Relaxed structures from a DFT study of these cases:
- a 2-atom Mn cluster on W(110)
- a single Mn adatom on W(110)
- a 3-atom Mn cluster on W(110)
- a 4-atom Mn cluster on W(110)
- a 5-atom Mn cluster on W(110)
- a 6-atom Mn cluster on W(110)

They can include metastable forms and reference structures, such as a clean host or a free molecule. Learned potentials proposed many of the starting structures, and made any amorphous part.

A slab (Mn6W96, net moment 8.1 μB), relaxed in r2SCAN+rVV10 with the first 48 atoms held:
102
Lattice="10.9521 -7.7443 0 7.3014 10.3257 0 0 0 25.2" pbc="T T F"
W 7.301 -5.163 2
W 10.039 -5.163 2
W 3.651 -2.581 2
W 6.389 -2.581 2
W 9.127 -2.581 2
W 11.865 -2.581 2
W 0 0 2
W 2.738 0 2
W 5.476 0 2
W 8.214 0 2
W 10.952 0 2
W 13.69 0 2
W 1.825 2.581 2
W 4.563 2.581 2
W 7.301 2.581 2
W 10.039 2.581 2
W 12.778 2.581 2
W 15.516 2.581 2
W 3.651 5.163 2
W 6.389 5.163 2
W 9.127 5.163 2
W 11.865 5.163 2
W 5.476 7.744 2
W 8.214 7.744 2
W 9.127 -6.454 4.236
W 5.476 -3.872 4.236
W 8.214 -3.872 4.236
W 10.952 -3.872 4.236
W 1.825 -1.291 4.236
W 4.563 -1.291 4.236
W 7.301 -1.291 4.236
W 10.039 -1.291 4.236
W 12.778 -1.291 4.236
W 0.913 1.291 4.236
W 3.651 1.291 4.236
W 6.389 1.291 4.236
W 9.127 1.291 4.236
W 11.865 1.291 4.236
W 14.603 1.291 4.236
W 2.738 3.872 4.236
W 5.476 3.872 4.236
W 8.214 3.872 4.236
W 10.952 3.872 4.236
W 13.69 3.872 4.236
W 4.563 6.454 4.236
W 7.301 6.454 4.236
W 10.039 6.454 4.236
W 6.389 9.035 4.236
W 7.301 -5.162 6.483
W 10.036 -5.167 6.483
W 12.773 -5.161 6.485
W 3.655 -2.576 6.471
W 6.39 -2.57 6.473
W 9.13 -2.585 6.485
W 11.863 -2.584 6.478
W 14.598 -2.578 6.478
W 0.001 0 6.484
W 2.748 0.005 6.473
W 5.483 0.01 6.474
W 8.224 0.002 6.466
W 10.957 -0.003 6.478
W 13.692 0.002 6.479
W 4.562 2.592 6.466
W 7.297 2.576 6.464
W 10.038 2.574 6.475
W 12.777 2.582 6.488
W 15.517 2.583 6.484
W 6.382 5.159 6.475
W 9.119 5.152 6.467
W 11.86 5.158 6.466
W 5.477 7.744 6.488
W 8.211 7.738 6.466
W 10.95 -3.874 8.643
W 12.776 -1.293 8.643
W 6.392 1.296 8.635
W 9.139 1.276 8.63
W 14.601 1.288 8.645
W 5.459 3.879 8.63
W 16.425 3.868 8.643
W 5.485 -3.867 8.675
W 8.223 -3.861 8.678
W 13.675 -3.858 8.653
W 1.827 -1.28 8.675
W 7.34 -1.266 8.65
W 10.058 -1.301 8.653
W 15.502 -1.285 8.652
W 4.61 -1.225 8.729
W 0.92 1.303 8.678
W 3.661 1.335 8.651
W 11.875 1.28 8.652
W 8.191 3.84 8.653
W 10.925 3.825 8.692
W 13.673 3.855 8.677
W 7.266 6.412 8.692
W 10.031 6.442 8.656
W 6.378 9.014 8.677
Mn 6.309 -2.559 10.748
Mn 2.786 -0.068 10.748
Mn 9.165 5.217 10.727
Mn 11.967 5.189 10.78
Mn 10.907 7.68 10.792
Mn 8.204 7.85 10.78

A slab (Mn6W96, net moment 1.8 μB), relaxed in r2SCAN+rVV10 with the first 48 atoms held:
102
Lattice="10.9521 -7.7443 0 7.3014 10.3257 0 0 0 25.2" pbc="T T F"
W 7.301 -5.163 2
W 10.039 -5.163 2
W 3.651 -2.581 2
W 6.389 -2.581 2
W 9.127 -2.581 2
W 11.865 -2.581 2
W 0 0 2
W 2.738 0 2
W 5.476 0 2
W 8.214 0 2
W 10.952 0 2
W 13.69 0 2
W 1.825 2.581 2
W 4.563 2.581 2
W 7.301 2.581 2
W 10.039 2.581 2
W 12.778 2.581 2
W 15.516 2.581 2
W 3.651 5.163 2
W 6.389 5.163 2
W 9.127 5.163 2
W 11.865 5.163 2
W 5.476 7.744 2
W 8.214 7.744 2
W 9.127 -6.454 4.236
W 5.476 -3.872 4.236
W 8.214 -3.872 4.236
W 10.952 -3.872 4.236
W 1.825 -1.291 4.236
W 4.563 -1.291 4.236
W 7.301 -1.291 4.236
W 10.039 -1.291 4.236
W 12.778 -1.291 4.236
W 0.913 1.291 4.236
W 3.651 1.291 4.236
W 6.389 1.291 4.236
W 9.127 1.291 4.236
W 11.865 1.291 4.236
W 14.603 1.291 4.236
W 2.738 3.872 4.236
W 5.476 3.872 4.236
W 8.214 3.872 4.236
W 10.952 3.872 4.236
W 13.69 3.872 4.236
W 4.563 6.454 4.236
W 7.301 6.454 4.236
W 10.039 6.454 4.236
W 6.389 9.035 4.236
W 10.034 -5.16 6.483
W 12.775 -5.15 6.465
W 3.659 -2.569 6.472
W 6.393 -2.585 6.48
W 9.125 -2.583 6.477
W 11.86 -2.575 6.477
W 14.597 -2.583 6.474
W 0.003 0.006 6.467
W 2.744 0.012 6.467
W 5.482 -0.005 6.478
W 8.217 -0.004 6.478
W 10.954 0.005 6.481
W 13.693 0 6.492
W 4.559 2.572 6.462
W 7.296 2.567 6.468
W 10.035 2.585 6.49
W 12.777 2.584 6.492
W 15.515 2.579 6.485
W 6.386 5.153 6.468
W 9.13 5.162 6.478
W 11.86 5.167 6.491
W 14.602 5.156 6.484
W 5.475 7.735 6.472
W 8.223 7.746 6.467
W 8.214 -3.879 8.643
W 10.934 -3.859 8.649
W 13.668 -3.866 8.631
W 4.583 -1.296 8.643
W 7.312 -1.296 8.64
W 10.038 -1.287 8.643
W 3.657 1.29 8.626
W 6.402 1.277 8.641
W 9.138 1.286 8.648
W 11.866 1.301 8.648
W 5.44 3.828 8.641
W 13.689 3.859 8.65
W 12.786 6.444 8.649
W 9.135 -6.446 8.68
W 11.872 -6.409 8.652
W 12.767 -1.284 8.652
W 1.869 -1.223 8.668
W 14.605 1.265 8.685
W 8.168 3.824 8.698
W 10.919 3.893 8.696
W 4.54 6.407 8.697
W 7.31 6.442 8.651
W 10.063 6.515 8.707
W 6.394 9.042 8.672
Mn 6.379 5.147 10.699
Mn 8.289 7.724 10.697
Mn 7.348 10.25 10.747
Mn 9.181 5.105 10.773
Mn 5.559 7.778 10.826
Mn 7.469 6.415 12.667

A slab (Mn6W96, net moment 14.5 μB), relaxed in r2SCAN+rVV10 with the first 48 atoms held:
102
Lattice="10.9521 -7.7443 0 7.3014 10.3257 0 0 0 25.2" pbc="T T F"
W 7.301 -5.163 2
W 10.039 -5.163 2
W 3.651 -2.581 2
W 6.389 -2.581 2
W 9.127 -2.581 2
W 11.865 -2.581 2
W 0 0 2
W 2.738 0 2
W 5.476 0 2
W 8.214 0 2
W 10.952 0 2
W 13.69 0 2
W 1.825 2.581 2
W 4.563 2.581 2
W 7.301 2.581 2
W 10.039 2.581 2
W 12.778 2.581 2
W 15.516 2.581 2
W 3.651 5.163 2
W 6.389 5.163 2
W 9.127 5.163 2
W 11.865 5.163 2
W 5.476 7.744 2
W 8.214 7.744 2
W 9.127 -6.454 4.236
W 5.476 -3.872 4.236
W 8.214 -3.872 4.236
W 10.952 -3.872 4.236
W 1.825 -1.291 4.236
W 4.563 -1.291 4.236
W 7.301 -1.291 4.236
W 10.039 -1.291 4.236
W 12.778 -1.291 4.236
W 0.913 1.291 4.236
W 3.651 1.291 4.236
W 6.389 1.291 4.236
W 9.127 1.291 4.236
W 11.865 1.291 4.236
W 14.603 1.291 4.236
W 2.738 3.872 4.236
W 5.476 3.872 4.236
W 8.214 3.872 4.236
W 10.952 3.872 4.236
W 13.69 3.872 4.236
W 4.563 6.454 4.236
W 7.301 6.454 4.236
W 10.039 6.454 4.236
W 6.389 9.035 4.236
W 10.034 -5.159 6.494
W 6.392 -2.588 6.471
W 9.128 -2.583 6.481
W 11.859 -2.579 6.491
W 14.598 -2.585 6.482
W 0.006 0.005 6.486
W 2.742 0.001 6.487
W 5.485 0.003 6.474
W 8.221 0.005 6.47
W 10.965 0.008 6.466
W 13.695 -0.003 6.478
W 1.824 2.581 6.494
W 4.568 2.577 6.495
W 7.301 2.591 6.468
W 10.048 2.591 6.457
W 12.786 2.577 6.477
W 15.521 2.58 6.48
W 6.379 5.165 6.478
W 9.112 5.162 6.462
W 11.853 5.151 6.461
W 14.592 5.154 6.473
W 5.477 7.746 6.477
W 8.208 7.747 6.481
W 10.945 7.739 6.465
W 13.68 -3.884 8.649
W 15.51 -1.291 8.643
W 11.888 1.282 8.64
W 14.613 1.282 8.64
W 9.172 1.354 8.616
W 8.201 3.893 8.631
W 10.951 3.865 8.618
W 13.703 3.857 8.642
W 9.988 6.421 8.647
W 7.279 6.469 8.647
W 6.396 9.042 8.643
W 9.138 -6.454 8.652
W 8.167 -3.904 8.717
W 10.92 -3.844 8.696
W 4.566 -1.308 8.665
W 7.317 -1.29 8.668
W 12.786 -1.299 8.65
W 10.068 -1.226 8.703
W 0.926 1.295 8.651
W 3.68 1.28 8.692
W 6.442 1.321 8.714
W 5.467 3.871 8.651
W 12.71 6.387 8.66
W 9.13 9.022 8.682
Mn 6.471 -2.788 10.686
Mn 3.709 -2.591 10.739
Mn 8.312 0.088 10.697
Mn 9.193 -2.581 10.794
Mn 5.5 -0.105 10.792
Mn 7.233 -1.372 12.579

A slab (Mn6W96, net moment 7.8 μB), relaxed in RPBE with the first 48 atoms held:
102
Lattice="11.0765 -7.8323 0 7.3843 10.443 0 0 0 25.4863" pbc="T T F"
W 7.384 -5.222 2.023
W 10.153 -5.222 2.023
W 3.692 -2.61 2.023
W 6.462 -2.61 2.023
W 9.231 -2.61 2.023
W 12 -2.61 2.023
W 0 0 2.023
W 2.769 0 2.023
W 5.538 0 2.023
W 8.307 0 2.023
W 11.076 0 2.023
W 13.846 0 2.023
W 1.846 2.61 2.023
W 4.615 2.61 2.023
W 7.384 2.61 2.023
W 10.153 2.61 2.023
W 12.923 2.61 2.023
W 15.692 2.61 2.023
W 3.693 5.222 2.023
W 6.462 5.222 2.023
W 9.231 5.222 2.023
W 12 5.222 2.023
W 5.538 7.832 2.023
W 8.307 7.832 2.023
W 9.231 -6.527 4.284
W 5.538 -3.916 4.284
W 8.307 -3.916 4.284
W 11.076 -3.916 4.284
W 1.846 -1.306 4.284
W 4.615 -1.306 4.284
W 7.384 -1.306 4.284
W 10.153 -1.306 4.284
W 12.923 -1.306 4.284
W 0.923 1.306 4.284
W 3.692 1.306 4.284
W 6.462 1.306 4.284
W 9.231 1.306 4.284
W 12 1.306 4.284
W 14.769 1.306 4.284
W 2.769 3.916 4.284
W 5.538 3.916 4.284
W 8.307 3.916 4.284
W 11.076 3.916 4.284
W 13.846 3.916 4.284
W 4.615 6.527 4.284
W 7.384 6.527 4.284
W 10.153 6.527 4.284
W 6.462 9.138 4.284
W 3.699 -2.601 6.538
W 6.464 -2.595 6.544
W 2.783 0.008 6.544
W 5.549 0.015 6.544
W 8.319 0.002 6.539
W 4.614 2.623 6.539
W 7.379 2.603 6.537
W 10.15 2.6 6.548
W 6.453 5.215 6.548
W 9.218 5.204 6.537
W 11.989 5.215 6.536
W 8.305 7.821 6.536
W 7.382 -5.22 6.561
W 10.15 -5.226 6.559
W 12.919 -5.22 6.559
W 9.233 -2.613 6.559
W 11.997 -2.614 6.551
W 14.764 -2.607 6.55
W 0.002 -0.002 6.561
W 11.082 -0.003 6.55
W 13.847 0.002 6.552
W 12.92 2.612 6.563
W 15.693 2.613 6.561
W 5.541 7.831 6.563
W 11.074 -3.919 8.735
W 13.832 -3.903 8.743
W 10.17 -1.314 8.743
W 12.922 -1.306 8.733
W 15.681 -1.302 8.744
W 6.467 1.313 8.717
W 9.243 1.292 8.72
W 12.006 1.296 8.744
W 14.768 1.304 8.736
W 5.521 3.924 8.72
W 16.613 3.913 8.735
W 10.15 6.522 8.746
W 5.55 -3.921 8.772
W 8.315 -3.905 8.775
W 1.837 -1.296 8.772
W 4.653 -1.251 8.818
W 7.415 -1.288 8.75
W 0.931 1.316 8.774
W 3.699 1.34 8.75
W 8.292 3.894 8.752
W 11.055 3.873 8.791
W 13.827 3.901 8.776
W 7.351 6.492 8.791
W 6.454 9.116 8.776
Mn 6.311 -2.592 10.823
Mn 2.837 -0.136 10.822
Mn 9.298 5.313 10.79
Mn 11.03 7.766 10.816
Mn 12.024 5.315 10.858
Mn 8.389 7.883 10.859

A slab (Mn6W96, net moment 8.1 μB), relaxed in PBEsol with the first 48 atoms held:
102
Lattice="10.9275 -7.7269 0 7.285 10.3025 0 0 0 25.1433" pbc="T T F"
W 7.285 -5.151 1.995
W 10.017 -5.151 1.995
W 3.643 -2.575 1.995
W 6.375 -2.575 1.995
W 9.106 -2.575 1.995
W 11.838 -2.575 1.995
W 0 0 1.995
W 2.732 0 1.995
W 5.464 0 1.995
W 8.195 0 1.995
W 10.927 0 1.995
W 13.659 0 1.995
W 1.821 2.575 1.995
W 4.553 2.575 1.995
W 7.285 2.575 1.995
W 10.017 2.575 1.995
W 12.749 2.575 1.995
W 15.481 2.575 1.995
W 3.643 5.151 1.995
W 6.375 5.151 1.995
W 9.106 5.151 1.995
W 11.838 5.151 1.995
W 5.464 7.727 1.995
W 8.195 7.727 1.995
W 9.106 -6.439 4.227
W 5.464 -3.863 4.227
W 8.195 -3.863 4.227
W 10.927 -3.863 4.227
W 1.821 -1.288 4.227
W 4.553 -1.288 4.227
W 7.285 -1.288 4.227
W 10.017 -1.288 4.227
W 12.749 -1.288 4.227
W 0.911 1.288 4.227
W 3.643 1.288 4.227
W 6.375 1.288 4.227
W 9.106 1.288 4.227
W 11.838 1.288 4.227
W 14.57 1.288 4.227
W 2.732 3.863 4.227
W 5.464 3.863 4.227
W 8.195 3.863 4.227
W 10.927 3.863 4.227
W 13.659 3.863 4.227
W 4.553 6.439 4.227
W 7.285 6.44 4.227
W 10.017 6.44 4.227
W 6.375 9.015 4.227
W 3.651 -2.563 6.432
W 9.089 5.127 6.44
W 11.828 5.141 6.441
W 8.189 7.714 6.441
W 7.285 -5.152 6.469
W 10.014 -5.155 6.47
W 12.746 -5.15 6.471
W 6.381 -2.559 6.451
W 9.109 -2.578 6.471
W 11.836 -2.579 6.461
W 14.565 -2.572 6.461
W 0 0 6.469
W 2.745 0.012 6.451
W 5.478 0.02 6.45
W 8.209 0.001 6.454
W 10.932 -0.003 6.461
W 13.661 0.002 6.461
W 4.549 2.588 6.454
W 7.279 2.568 6.454
W 10.014 2.564 6.461
W 12.746 2.576 6.473
W 15.481 2.577 6.471
W 6.364 5.144 6.46
W 5.465 7.725 6.473
W 10.924 -3.869 8.62
W 13.646 -3.853 8.628
W 7.307 -1.277 8.643
W 10.031 -1.297 8.628
W 12.748 -1.289 8.615
W 15.472 -1.284 8.627
W 3.645 1.312 8.643
W 6.382 1.299 8.598
W 9.12 1.276 8.607
W 11.845 1.281 8.627
W 14.569 1.287 8.619
W 5.448 3.873 8.608
W 8.189 3.854 8.642
W 16.389 3.861 8.62
W 10.023 6.448 8.596
W 12.769 6.42 8.635
W 9.082 9.028 8.635
W 8.198 -3.854 8.661
W 4.584 -1.244 8.676
W 0.919 1.293 8.661
W 10.912 3.829 8.68
W 13.643 3.851 8.662
W 7.258 6.413 8.679
W 6.368 8.995 8.662
Mn 10.88 7.659 10.507
Mn 6.085 -2.541 10.629
Mn 2.861 -0.26 10.629
Mn 9.206 5.293 10.587
Mn 11.755 5.354 10.654
Mn 8.414 7.717 10.654

A slab (Mn6W96, net moment 2.6 μB), relaxed in RPBE with the first 48 atoms held:
102
Lattice="11.0765 -7.8323 0 7.3843 10.443 0 0 0 25.4863" pbc="T T F"
W 7.384 -5.222 2.023
W 10.153 -5.222 2.023
W 3.692 -2.61 2.023
W 6.462 -2.61 2.023
W 9.231 -2.61 2.023
W 12 -2.61 2.023
W 0 0 2.023
W 2.769 0 2.023
W 5.538 0 2.023
W 8.307 0 2.023
W 11.076 0 2.023
W 13.846 0 2.023
W 1.846 2.61 2.023
W 4.615 2.61 2.023
W 7.384 2.61 2.023
W 10.153 2.61 2.023
W 12.923 2.61 2.023
W 15.692 2.61 2.023
W 3.693 5.222 2.023
W 6.462 5.222 2.023
W 9.231 5.222 2.023
W 12 5.222 2.023
W 5.538 7.832 2.023
W 8.307 7.832 2.023
W 9.231 -6.527 4.284
W 5.538 -3.916 4.284
W 8.307 -3.916 4.284
W 11.076 -3.916 4.284
W 1.846 -1.306 4.284
W 4.615 -1.306 4.284
W 7.384 -1.306 4.284
W 10.153 -1.306 4.284
W 12.923 -1.306 4.284
W 0.923 1.306 4.284
W 3.692 1.306 4.284
W 6.462 1.306 4.284
W 9.231 1.306 4.284
W 12 1.306 4.284
W 14.769 1.306 4.284
W 2.769 3.916 4.284
W 5.538 3.916 4.284
W 8.307 3.916 4.284
W 11.076 3.916 4.284
W 13.846 3.916 4.284
W 4.615 6.527 4.284
W 7.384 6.527 4.284
W 10.153 6.527 4.284
W 6.462 9.138 4.284
W 12.92 -5.208 6.538
W 3.699 -2.596 6.545
W 9.23 -2.613 6.55
W 11.995 -2.605 6.549
W 14.761 -2.616 6.547
W 0.007 0.008 6.542
W 2.775 0.015 6.542
W 4.609 2.601 6.537
W 7.377 2.597 6.543
W 6.454 5.204 6.537
W 5.537 7.819 6.541
W 8.319 7.842 6.534
W 10.15 -5.22 6.557
W 6.466 -2.615 6.553
W 5.544 -0.005 6.551
W 8.312 -0.003 6.551
W 11.078 0.006 6.554
W 13.848 -0.002 6.564
W 10.148 2.616 6.565
W 12.922 2.613 6.568
W 15.692 2.607 6.561
W 9.232 5.223 6.554
W 11.995 5.226 6.566
W 14.769 5.213 6.559
W 5.549 -3.922 8.738
W 8.311 -3.925 8.734
W 11.059 -3.903 8.738
W 13.824 -3.912 8.717
W 4.634 -1.308 8.73
W 7.397 -1.311 8.732
W 10.153 -1.301 8.733
W 12.913 -1.3 8.741
W 3.697 1.305 8.713
W 6.474 1.294 8.729
W 9.239 1.302 8.739
W 11.998 1.315 8.739
W 5.512 3.882 8.748
W 13.846 3.905 8.741
W 7.396 6.519 8.733
W 9.24 -6.523 8.776
W 12.004 -6.496 8.752
W 1.886 -1.256 8.773
W 14.769 1.281 8.78
W 17.528 1.31 8.773
W 8.27 3.875 8.803
W 11.04 3.942 8.794
W 4.59 6.485 8.793
W 10.181 6.585 8.798
Mn 6.495 5.273 10.742
Mn 8.293 7.781 10.733
Mn 9.23 5.236 10.826
Mn 7.463 10.29 10.817
Mn 5.686 7.807 10.909
Mn 7.658 6.431 12.676

A slab (Mn6W96, net moment 4.3 μB), relaxed in PBEsol with the first 48 atoms held:
102
Lattice="10.9275 -7.7269 0 7.285 10.3025 0 0 0 25.1433" pbc="T T F"
W 7.285 -5.151 1.995
W 10.017 -5.151 1.995
W 3.643 -2.575 1.995
W 6.375 -2.575 1.995
W 9.106 -2.575 1.995
W 11.838 -2.575 1.995
W 0 0 1.995
W 2.732 0 1.995
W 5.464 0 1.995
W 8.195 0 1.995
W 10.927 0 1.995
W 13.659 0 1.995
W 1.821 2.575 1.995
W 4.553 2.575 1.995
W 7.285 2.575 1.995
W 10.017 2.575 1.995
W 12.749 2.575 1.995
W 15.481 2.575 1.995
W 3.643 5.151 1.995
W 6.375 5.151 1.995
W 9.106 5.151 1.995
W 11.838 5.151 1.995
W 5.464 7.727 1.995
W 8.195 7.727 1.995
W 9.106 -6.439 4.227
W 5.464 -3.863 4.227
W 8.195 -3.863 4.227
W 10.927 -3.863 4.227
W 1.821 -1.288 4.227
W 4.553 -1.288 4.227
W 7.285 -1.288 4.227
W 10.017 -1.288 4.227
W 12.749 -1.288 4.227
W 0.911 1.288 4.227
W 3.643 1.288 4.227
W 6.375 1.288 4.227
W 9.106 1.288 4.227
W 11.838 1.288 4.227
W 14.57 1.288 4.227
W 2.732 3.863 4.227
W 5.464 3.863 4.227
W 8.195 3.863 4.227
W 10.927 3.863 4.227
W 13.659 3.863 4.227
W 4.553 6.439 4.227
W 7.285 6.44 4.227
W 10.017 6.44 4.227
W 6.375 9.015 4.227
W 6.361 5.124 6.436
W 5.458 7.713 6.444
W 8.211 7.743 6.432
W 10.014 -5.151 6.468
W 12.746 -5.141 6.452
W 3.65 -2.561 6.452
W 6.38 -2.579 6.462
W 9.106 -2.578 6.459
W 11.833 -2.572 6.46
W 14.56 -2.584 6.459
W 0.009 0.009 6.453
W 2.74 0.017 6.452
W 5.473 -0.004 6.462
W 8.2 -0.003 6.462
W 10.928 0.006 6.463
W 13.659 0 6.471
W 4.547 2.565 6.453
W 7.279 2.563 6.456
W 10.013 2.581 6.474
W 12.748 2.577 6.474
W 15.478 2.574 6.47
W 14.571 5.144 6.467
W 9.107 5.151 6.462
W 11.835 5.155 6.474
W 11.84 -6.423 8.645
W 5.48 -3.872 8.623
W 8.2 -3.874 8.617
W 10.912 -3.855 8.621
W 13.639 -3.861 8.602
W 4.574 -1.292 8.609
W 7.3 -1.293 8.618
W 10.016 -1.283 8.614
W 12.737 -1.283 8.624
W 3.649 1.288 8.598
W 6.392 1.282 8.614
W 9.115 1.286 8.625
W 11.837 1.299 8.623
W 17.277 1.299 8.636
W 5.449 3.841 8.64
W 13.659 3.852 8.624
W 7.295 6.434 8.584
W 9.116 -6.44 8.662
W 1.857 -1.255 8.658
W 15.444 -1.324 8.671
W 14.565 1.267 8.666
W 8.172 3.835 8.692
W 10.896 3.889 8.681
W 10.052 6.484 8.673
Mn 6.44 5.274 10.523
Mn 8.104 7.626 10.458
Mn 9.012 5.282 10.582
Mn 7.427 10.04 10.629
Mn 5.712 7.627 10.669
Mn 7.58 6.349 12.343
